Relaxed surfaces of BeCdSi2As4 (I-4)

Miller indices refer to the conventional cell with roughly a = 5.6 Å, c = 11.0 Å. A slab's termination, or an adsorbate's site, needn't be the most stable one. Unless it was free, the lattice is the bulk crystal's, which may come from another functional.

A (001) slab (24 As, 6 Be, 6 Cd and 12 Si atoms), relaxed in r2SCAN+rVV10 with the first 20 atoms held:
48
Lattice="5.5781 0 0 0 11.1563 0 0 0 30.7079" pbc="T T F"
Cd 2.789 0 12.633
Si 0 2.789 12.633
Cd 2.789 5.578 12.633
Si 0 8.367 12.633
As 4.248 1.527 14.104
As 1.33 4.051 14.104
As 4.248 7.105 14.104
As 1.33 9.629 14.104
Si 0 0 15.354
Be 2.789 2.789 15.354
Si 0 5.578 15.354
Be 2.789 8.367 15.354
As 1.527 1.33 16.604
As 4.051 4.248 16.604
As 1.527 6.908 16.604
As 4.051 9.826 16.604
Si 2.789 0 18.075
Cd 0 2.789 18.075
Si 2.789 5.578 18.075
Cd 0 8.367 18.075
Cd 0.67 2.575 7.586
Si 2.135 0.436 7.895
As 3.702 6.402 8.481
As 1.289 9.581 8.467
As 4.123 1.324 8.713
As 1.792 4.696 8.776
Si 2.774 8.2 9.827
Be 5.487 5.636 9.864
Be 0.015 11.107 9.863
Si 2.847 2.924 10.008
As 1.289 1.489 11.14
As 4.273 9.647 11.108
As 4.4 4.185 11.216
As 1.207 7.009 11.171
As 4.097 1.258 19.512
As 1.5 4.319 19.544
As 4.176 6.788 19.582
As 1.455 9.883 19.56
Be 5.572 0.096 20.751
Si 2.888 2.843 20.811
Si 2.767 8.284 20.812
Be 0.007 5.433 20.892
As 0.925 1.899 21.906
As 4.114 9.813 22.096
As 4.702 3.682 22.218
As 1.337 6.917 22.166
Si 0.472 8.905 22.871
Cd 1.934 11.013 23.169

A (102) slab (24 As, 6 Be, 6 Cd and 12 Si atoms), relaxed in r2SCAN+rVV10 with the first 16 atoms held:
48
Lattice="5.5781 0 0 0 15.5869 0 0 0 24.4153" pbc="T T F"
As 1.262 13.511 11.086
Si 0 3.801 11.21
As 1.527 5.626 11.175
Cd 0 7.698 11.21
As 1.459 9.818 11.197
Be 0 11.594 11.21
Si 0 15.491 11.21
As 1.33 1.835 11.382
As 4.051 3.722 13.033
As 4.248 0.029 13.144
As 4.316 11.423 13.123
Be 2.789 1.805 13.158
Si 2.789 5.701 13.158
Si 2.789 9.598 13.158
Cd 2.789 13.495 13.158
As 4.119 7.632 13.33
As 1.163 1.894 6.806
As 1.809 13.949 7.084
As 1.527 9.487 7.239
As 1.533 5.745 7.323
Cd 0.371 11.868 7.565
Be 0.402 15.563 7.745
Si 0.382 3.759 7.772
Si 0.35 7.643 8.011
Cd 2.61 1.885 9.066
As 3.95 7.677 9.14
Si 2.77 9.748 9.231
Si 2.735 13.604 9.183
As 4.271 15.448 9.236
As 4.221 3.968 9.293
Be 2.81 5.736 9.282
As 4.125 11.655 9.389
As 1.454 1.675 14.997
As 1.275 9.528 15.041
As 1.41 5.811 15.082
Be 5.548 7.665 15.136
Si 0.022 15.357 15.085
Si 5.5 11.498 15.208
Cd 5.438 3.709 15.274
As 1.324 13.418 15.29
Be 3.166 13.456 16.511
Si 3.113 1.698 16.571
Si 3.222 5.641 16.576
Cd 3.254 9.425 16.76
As 4.315 15.371 17.079
As 4.652 7.241 17.245
As 4.368 11.719 17.205
As 3.942 3.624 17.544

A (100) slab (16 As, 4 Be, 4 Cd and 8 Si atoms), relaxed in r2SCAN+rVV10:
32
Lattice="5.5781 0 0 0 10.8853 0 0 0 25.4075" pbc="T T F"
As 3.579 1.681 7.259
As 1.822 3.518 7.33
Si 5.543 2.586 8.555
Cd 0.741 8.99 8.556
Si 2.519 10.882 8.693
Be 2.524 4.888 8.961
As 4.428 4.273 9.762
As 1.489 6.704 9.866
As 4.151 9.658 9.979
As 1.08 1.232 10.102
Cd 2.813 2.791 11.219
Si 2.855 8.122 11.236
Si 0.054 5.505 11.35
Be 5.484 10.812 11.42
As 1.468 9.597 12.544
As 4.1 6.719 12.644
As 4.267 1.276 12.764
As 1.321 4.155 12.864
Be 2.883 5.369 13.988
Si 2.735 0.063 14.057
Si 5.513 2.679 14.171
Cd 5.554 8.234 14.189
As 1.709 6.674 15.305
As 4.216 4.215 15.429
As 1.3 1.261 15.541
As 3.939 9.716 15.646
Be 0.265 10.331 16.447
Si 0.27 5.439 16.715
Cd 2.048 3.547 16.852
Si 2.824 8.029 16.853
As 4.788 7.124 18.148
As 0.967 8.96 18.078

A (103) slab (32 As, 8 Be, 8 Cd and 16 Si atoms), relaxed in r2SCAN+rVV10 with the first 22 atoms held:
64
Lattice="10.3639 0 0 3.0023 10.7447 0 0 0 26.5463" pbc="T T F"
As 7.036 5.136 11.314
As 8.537 10.508 11.314
Cd 7.896 0.69 11.752
Cd 9.397 6.062 11.752
As 11.01 4.096 12.153
As 12.512 9.469 12.153
Be 2.714 5.033 12.513
Be 4.215 10.406 12.513
As 4.209 3.306 12.765
As 5.71 8.678 12.765
Si 6.395 4.005 13.273
Si 7.896 9.377 13.273
As 7.828 2.223 13.819
As 9.33 7.596 13.819
Si 10.076 2.976 14.034
Si 11.577 8.349 14.034
As 1.031 1.022 14.356
As 2.532 6.394 14.356
Cd 3.393 1.948 14.794
Cd 4.894 7.32 14.794
As 6.507 5.355 15.195
As 8.008 10.727 15.195
As 9.541 10.164 7.53
As 7.601 5.669 7.937
Si 4.677 0.687 7.962
As 11.197 3.935 8.126
As 2.765 9.371 8.18
Si 8.484 0.242 8.542
Cd 5.333 10.174 8.499
Si 9.792 5.731 8.671
Cd 3.213 4.549 8.902
As 6.814 7.829 8.983
As 5.09 2.726 9.066
Be 7.069 3.916 9.44
Be 8.636 9.106 9.503
As 8.632 2.22 9.677
As 10.318 7.629 9.802
Si 10.895 2.765 10.208
Si 12.58 8.201 10.192
As 1.949 0.904 10.689
As 3.539 6.335 10.721
Si 4.172 1.718 11.045
Si 5.789 7.098 10.991
Be 7.101 0.872 15.561
Be 8.534 6.28 15.575
As 10.094 4.613 15.829
As 11.554 9.893 15.844
Si 1.911 5.413 16.439
Si 3.369 10.734 16.396
As 4.771 8.911 16.783
As 3.383 3.578 16.897
Si 7.037 9.444 17.029
Si 5.64 4.303 17.115
As 6.973 2.288 17.447
As 8.054 7.351 17.524
Cd 9.501 2.894 17.656
Be 2.706 1.777 18.012
Be 4.195 7.186 18.003
Cd 10.643 8.573 18.042
Si 6.325 0.291 18.445
As 0.646 1.041 18.446
As 2.046 6.611 18.417
As 6.097 6.09 18.645
As 4.066 0.196 18.849

A (211) slab (20 As, 5 Be, 5 Cd and 10 Si atoms), relaxed in r2SCAN+rVV10 with the first 14 atoms held:
40
Lattice="6.7216 0 0 -0.2222 10.3616 0 0 0 26.1447" pbc="T T F"
Be 0 0 11.052
As 0.999 6.065 11.468
Si 5.453 6.657 11.66
As 6.605 2.066 12.053
Si 4.407 2.953 12.268
As 5.569 8.847 12.509
Cd 3.139 9.611 12.876
As 4.233 5.197 13.041
Be 2.092 5.907 13.484
As 3.313 1.61 13.9
Si 1.046 2.203 14.092
As 1.975 7.972 14.485
Si 6.499 8.86 14.699
As 1.162 4.392 14.941
As 2.029 0.376 7.264
As 1.626 8.192 7.435
As 6.541 3.799 7.762
Si 0.088 1.569 8.078
Cd 5.908 7.965 8.214
Be 4.751 4.23 9.017
As 5.484 0.002 9.095
Si 3.279 0.74 9.284
As 4.304 6.463 9.557
Si 2.081 7.558 9.775
As 3.365 2.935 10.109
Cd 0.856 3.744 10.277
As 1.897 9.701 10.72
Cd 5.417 5.077 15.332
As 6.518 0.728 15.476
Be 4.341 1.296 15.971
As 5.312 7.559 16.232
Si 3.039 8.196 16.59
As 4.248 3.367 17.049
Si 2.156 4.483 17.16
Cd 1.344 0.913 17.56
As 3.437 10.237 17.587
Be -0.095 6.599 17.672
Si 5.913 4.518 18.138
As 2.085 6.641 18.1
As 0.966 3.212 18.752

A (103) slab (16 As, 4 Be, 4 Cd and 8 Si atoms), relaxed in r2SCAN+rVV10 with the first 13 atoms held:
32
Lattice="5.5781 0 0 -2.7891 9.9816 0 0 0 26.038" pbc="T T F"
As 4.119 1.636 10.777
Si 2.789 3.597 10.992
As -1.262 5.394 11.314
Cd 2.789 7.419 11.752
As -1.33 9.502 12.153
Be 0 1.259 12.513
As 1.262 3.164 12.765
Si 0 5.081 13.273
As 1.33 6.941 13.819
Si 0 8.903 14.034
As 4.316 0.718 14.356
Cd 2.789 2.743 14.794
As -1.33 4.826 15.195
As -1.207 6.414 7.53
Si 3.647 4.261 7.929
As 1.415 0.121 8.19
Cd -0.167 2.26 8.588
Si 3.101 8.094 8.579
As 1.602 4.22 9.061
Be 0.05 5.871 9.461
As 1.126 7.855 9.708
Si -0.1 9.858 10.19
Be 2.827 6.543 15.555
As -1.476 8.448 15.924
Si -0.088 0.395 16.417
As 1.204 2.309 16.835
Si -0.044 4.314 17.086
As 1.838 5.775 17.473
Cd 0.502 8.118 17.76
Be 3.076 2.242 17.976
As 4.322 0.407 18.422
As 3.656 4.338 18.641

A (121) slab (20 As, 5 Be, 5 Cd and 10 Si atoms), relaxed in r2SCAN+rVV10 with the first 16 atoms held:
40
Lattice="6.7216 0 0 0.2222 10.3616 0 0 0 26.2109" pbc="T T F"
Be 4.629 8.91 10.837
As 2.488 8.094 11.022
Si 3.361 2.252 11.445
As 1.094 1.697 11.726
Si 2.315 5.956 12.053
As 0.117 5.175 12.526
Cd 1.268 9.66 12.661
As 5.559 8.86 12.939
Be 6.722 3.003 13.269
As 4.581 2.188 13.454
Si 5.675 6.707 13.877
As 3.408 6.152 14.158
Si 4.407 0.05 14.485
As 2.432 9.63 14.957
Cd 3.361 3.754 15.093
As 0.93 2.953 15.37
Si 4.684 6.478 7.533
As 2.286 6.49 7.558
As 0.893 10.176 7.944
Cd 3.029 0.626 8.2
As 0.158 3.425 8.189
Be 1.881 4.621 8.804
Si 1.247 8.04 8.991
As 5.65 7.652 9.342
Si 0.122 1.547 9.546
Cd 5.868 5.054 10.017
As 4.639 0.747 10.136
As 3.325 4.422 10.542
Be 2.371 7.461 15.753
As 0.213 6.691 15.949
Si 1.081 0.884 16.402
As 5.482 0.193 16.634
Si 0.162 4.487 16.876
Cd 5.197 8.051 17.303
Be 4.114 1.718 17.523
As 4.744 3.784 17.477
Si 3.11 5.214 18.102
As 2.84 7.44 18.081
As 2.117 1.461 18.468
As 1.376 3.851 18.87

A (110) slab (12 As, 3 Be, 3 Cd and 6 Si atoms), relaxed in r2SCAN+rVV10 with the first 8 atoms held:
24
Lattice="6.7216 0 0 -2.0924 6.3876 0 0 0 24.4285" pbc="T T F"
As 4.512 4.096 11.134
Be 0 0 11.274
Si 2.315 3.194 11.274
As 2.141 0.824 11.413
Si 3.361 0 13.246
As 5.628 0.621 13.198
Cd -1.046 3.194 13.246
As 1.384 4.04 13.294
As 2.151 0.92 6.766
As 4.632 3.95 7.277
Be 2.536 2.918 7.772
Si -1.694 6.277 7.79
Cd 3.178 0.069 9.097
Si 5.664 3.174 9.261
As 1.21 3.847 9.294
As 5.684 0.815 9.398
As 2.178 0.92 15.065
Si 4.626 6.38 15.213
Be 2.255 3.2 15.261
As 4.436 4.009 15.45
Si -0.613 3.033 16.694
Cd 1.504 6.158 16.858
As 5.949 0.801 17.275
As 1.417 3.667 17.378

A (116) slab (28 As, 7 Be, 7 Cd and 14 Si atoms), relaxed in r2SCAN+rVV10 with the first 22 atoms held:
56
Lattice="7.8887 0 0 0 13.0247 0 0 0 25.8011" pbc="T T F"
As 3.805 3.5 10.65
As 0.139 3.588 10.61
Be 0 5.858 10.941
Si 3.944 5.858 10.941
Cd 1.972 12.37 10.941
Si 5.917 12.37 10.941
As 1.924 6.507 12.018
As 5.965 6.253 12.135
As 4.084 0.004 12.258
As 7.749 12.941 12.298
Si 0 2.274 12.589
Be 3.944 2.274 12.589
Si 1.972 8.787 12.589
Cd 5.917 8.787 12.589
As 5.868 2.923 13.666
As 2.02 2.67 13.783
As 0.139 9.445 13.906
As 3.805 9.358 13.946
Cd 1.972 5.203 14.237
Si 5.917 5.203 14.237
Be 0 11.716 14.237
Si 3.944 11.716 14.237
As 1.917 3.616 6.973
As 0.668 10.615 7.311
As 3.183 10.532 7.361
Cd 2.153 5.961 7.803
Be 0.036 12.552 8.182
Si 3.683 12.571 8.285
Si 6.032 5.878 8.381
As 1.794 0.779 8.697
As 5.873 0.468 8.786
As 0.016 7.099 8.91
As 4.168 7.182 8.964
Cd 5.904 3.22 9.095
Si 1.982 3.103 9.164
Be 3.914 9.448 9.293
Si 0.068 9.466 9.293
As 5.879 10.095 10.325
As 2.051 9.825 10.539
As 4.135 6.059 15.422
As 5.967 12.133 15.45
As 1.903 12.418 15.434
As 7.715 5.8 15.552
Si 0.045 8.113 15.878
Be 3.964 8.224 15.934
Si 1.906 1.775 15.995
Cd 6.001 1.841 16.063
Si 5.214 10.55 16.98
Si 3.381 4.66 17.076
Be 0.58 4.519 17.15
As 2.026 8.102 17.198
As 3.773 2.419 17.345
As 6.032 8.484 17.273
Cd 2.651 10.721 17.302
As 0.226 2.361 17.448
As 1.936 5.889 18.395

A (121) slab (40 As, 10 Be, 10 Cd and 20 Si atoms), relaxed in r2SCAN+rVV10 with the first 30 atoms held:
80
Lattice="10.3639 0 0 -0.2882 13.4401 0 0 0 26.5379" pbc="T T F"
Be 8.863 2.283 11.164
Be 8.719 9.003 11.164
As 8.002 4.406 11.349
As 7.858 11.126 11.349
Si 2.18 3.408 11.772
Si 2.036 10.128 11.772
As 1.576 5.663 12.053
As 1.432 12.383 12.053
Si 5.86 4.534 12.38
Si 5.716 11.254 12.38
As 5.032 6.714 12.853
As 4.888 13.434 12.853
Cd 9.541 5.659 12.988
Cd 9.397 12.379 12.988
As 8.833 1.352 13.266
As 8.688 8.072 13.266
Be 3.002 0.064 13.596
Be 2.858 6.784 13.596
As 2.141 2.187 13.781
As 1.997 8.907 13.781
Si 6.683 1.19 14.204
Si 6.539 7.91 14.204
As 6.079 3.444 14.485
As 5.935 10.164 14.485
Si 0 2.315 14.812
Si -0.144 9.035 14.812
As 9.535 4.495 15.284
As 9.391 11.216 15.284
Cd 3.681 3.441 15.42
Cd 3.537 10.161 15.42
As 3.816 8.595 7.319
Si 6.488 2.042 7.824
As 6.439 4.476 7.796
As 6.234 11.461 7.83
As 10.046 6.076 8.28
Si 5.868 9.257 8.336
Cd 1.825 10.493 8.318
As -0.22 12.415 8.282
As 3.145 13.392 8.517
Cd 0.45 3.706 8.579
As 3.345 6.658 8.795
Be 4.653 4.889 9.064
Be 4.374 11.7 9.142
Si 7.883 5.588 9.273
Si 7.968 12.264 9.281
As 7.466 7.96 9.471
As 7.757 1.152 9.588
Si 1.244 13.313 9.877
Si 1.267 6.787 9.974
As 0.55 9.026 10.273
Cd 5.136 0.957 10.361
As 0.709 2.078 10.461
Cd 5.004 7.765 10.569
As 4.352 3.495 10.829
As 4.201 10.271 10.875
As 2.781 5.863 15.523
As 2.589 12.554 15.505
Be 7.362 4.536 16.084
Be 7.237 11.262 16.082
As 6.457 13.387 16.177
As 6.522 6.681 16.267
Si 0.757 5.675 16.654
Si 0.627 12.293 16.748
As 0.191 1.182 16.913
As -0.096 7.938 16.935
Si 4.263 13.11 17.014
Si 4.267 6.782 17.079
Cd 8.066 1.663 17.616
Cd 7.722 8.533 17.682
Be 1.728 2.541 17.764
Be 1.359 9.399 17.808
As 3.774 1.79 17.866
As 3.482 8.93 17.875
Si 4.651 10.961 18.092
Si 5.107 3.601 18.274
As 6.949 10.875 18.349
As 7.319 3.988 18.351
As 1.399 4.563 18.648
As 1.323 11.361 18.734
As 3.748 5.368 18.996

A (233) slab (32 As, 8 Be, 8 Cd and 16 Si atoms), relaxed in r2SCAN+rVV10 with the first 24 atoms held:
64
Lattice="10.3639 0 0 4.2153 11.482 0 0 0 25.4093" pbc="T T F"
Be 1.357 3.307 10.748
As 12.859 11.297 10.901
Si 8.04 2.078 11.104
Si 4.359 0.849 11.459
As 9.403 10.1 11.459
As 5.747 8.686 11.575
Cd 4.894 11.103 11.815
As 12.438 7.76 11.902
Be 11.577 9.874 12.171
As 8.5 6.383 12.324
Si 7.896 8.646 12.527
As 5.044 5.186 12.883
Si 4.215 7.417 12.883
As 1.387 3.772 12.998
Cd 10.898 6.188 13.238
As 8.079 2.846 13.325
Be 7.218 4.96 13.594
As 4.141 1.468 13.747
Si 3.537 3.731 13.95
As 0.684 0.272 14.306
Si 10.22 2.503 14.306
As 11.607 10.339 14.422
Cd 6.539 1.274 14.661
As 7.935 9.414 14.748
As 4.053 1.738 7.151
As 11.659 11.334 7.176
As 4.837 11.445 7.278
Si 3.93 4.051 7.701
Cd 9.809 2.123 7.918
Cd 10.215 9.403 8.107
Be 5.972 1.133 8.222
As 3.772 8.322 8.445
Si 2.648 0.363 8.491
As 6.832 6.162 8.647
As 10.498 6.848 8.588
Si 13.376 10.579 8.628
As 7.813 9.726 9.112
Be 5.898 8.05 9.439
As 2.689 4.666 9.586
Si 12.592 6.995 9.65
Si 8.755 5.913 9.943
As 9.533 3.585 10.001
As 5.895 2.164 10.216
Cd 5.306 4.786 10.26
As 2.24 1.256 10.586
Be 2.885 0.059 15.073
As 3.966 8.079 15.21
Si 13.67 10.355 15.45
Si 10.15 9.081 15.721
As 10.791 6.784 15.845
As 7.243 5.315 15.852
Be 2.585 6.507 15.928
Cd 6.411 7.707 15.865
As 3.529 4.508 16.193
As 10.051 3.029 16.622
Si 9.31 5.277 16.928
Cd 2.221 2.471 17.123
Be 8.455 1.556 17.18
As 6.399 2.229 17.263
As 2.901 0.028 17.414
Si 5.617 4.51 17.427
Si 5.129 0.375 17.485
As 13.045 10.896 17.67
As 10.698 9.992 17.894

A (114) slab (20 As, 5 Be, 5 Cd and 10 Si atoms), relaxed in r2SCAN+rVV10 with the first 16 atoms held:
40
Lattice="7.8887 0 0 3.9443 9.584 0 0 0 24.4597" pbc="T T F"
As 1.924 0.669 10.379
As 5.965 0.439 10.538
Si 1.972 3.013 10.55
Cd 5.917 3.013 10.55
As 8.028 3.888 11.734
Si 3.944 6.182 11.67
Be 7.889 6.182 11.67
As 3.805 3.809 11.789
As 9.813 7.006 12.619
As 5.965 6.777 12.778
Cd 5.917 9.35 12.79
Si 9.861 9.35 12.79
Be 3.944 2.935 13.91
Si 7.889 2.935 13.91
As 4.084 0.642 13.974
As 7.749 0.562 14.029
As 4.593 0.642 7.271
As 7.103 0.559 7.336
Be 4.066 2.72 7.776
Si 7.57 2.729 7.87
As 5.77 4.146 8.04
Si 5.893 6.603 7.974
As 1.927 3.587 8.206
Cd 9.786 6.166 8.611
Be 3.883 9.386 9.441
Si 7.927 9.418 9.428
As 4.103 7.115 9.47
As 7.622 7.066 9.576
As 2.026 3.463 15.044
As 5.818 3.726 14.956
Si 5.797 6.132 15.002
Cd 9.915 6.161 15.192
Si 8.01 9.108 16.077
Be 4.187 9.376 16.137
As 7.547 6.803 16.367
As 4.257 7.164 16.613
Cd 6.606 1.991 16.834
Si 1.322 2.217 16.909
As 10.014 8.975 17.366
As 2.236 0.241 17.477

A (116) slab (28 As, 7 Be, 7 Cd and 14 Si atoms), relaxed in r2SCAN+rVV10 with the first 22 atoms held:
56
Lattice="7.8887 0 0 0 13.0247 0 0 0 25.7945" pbc="T T F"
As 3.805 2.191 10.527
Be 0 4.549 10.818
Si 3.944 4.549 10.818
Cd 1.972 11.061 10.818
Si 5.917 11.061 10.818
As 1.924 5.197 11.895
As 5.965 4.944 12.012
As 4.084 11.72 12.135
As 7.749 11.632 12.175
Si 0 0.965 12.466
Be 3.944 0.965 12.466
Si 1.972 7.478 12.466
Cd 5.917 7.478 12.466
As 5.868 1.614 13.543
As 2.02 1.361 13.66
As 3.805 8.049 13.823
As 0.139 8.136 13.783
Cd 1.972 3.894 14.114
Si 5.917 3.894 14.114
Be 0 10.406 14.114
Si 3.944 10.406 14.114
As 1.924 11.055 15.192
As 0.676 9.38 7.203
As 3.183 9.29 7.263
Cd 1.995 4.259 8.073
Si 5.949 4.52 8.087
Be 0.063 11.328 8.055
Si 3.723 11.335 8.139
As 1.84 12.637 8.431
As 5.899 12.237 8.673
As 7.811 5.721 8.766
As 4.071 5.761 8.757
Cd 5.89 1.971 8.982
Si 1.968 1.904 9.118
Si 0.078 8.123 9.131
Be 3.895 8.075 9.131
As 5.878 8.76 10.158
As 2.05 8.507 10.392
As 0.117 2.259 10.488
As 4.089 4.73 15.203
As 5.977 10.872 15.283
As 7.659 4.457 15.563
Si 2.068 0.399 15.847
Si 0.078 6.817 15.8
Be 4.017 6.888 15.798
Cd 6.184 0.522 15.982
Si 5.215 9.298 16.804
Si 4.178 3.423 17.131
As 2.097 6.721 17.095
As 6.029 7.237 17.144
Cd 2.643 9.356 17.126
As 3.925 1.065 17.183
As 0.446 0.846 17.398
Be 0.648 3.043 17.513
As 6.509 4.072 17.747
As 2.326 4.47 18.313
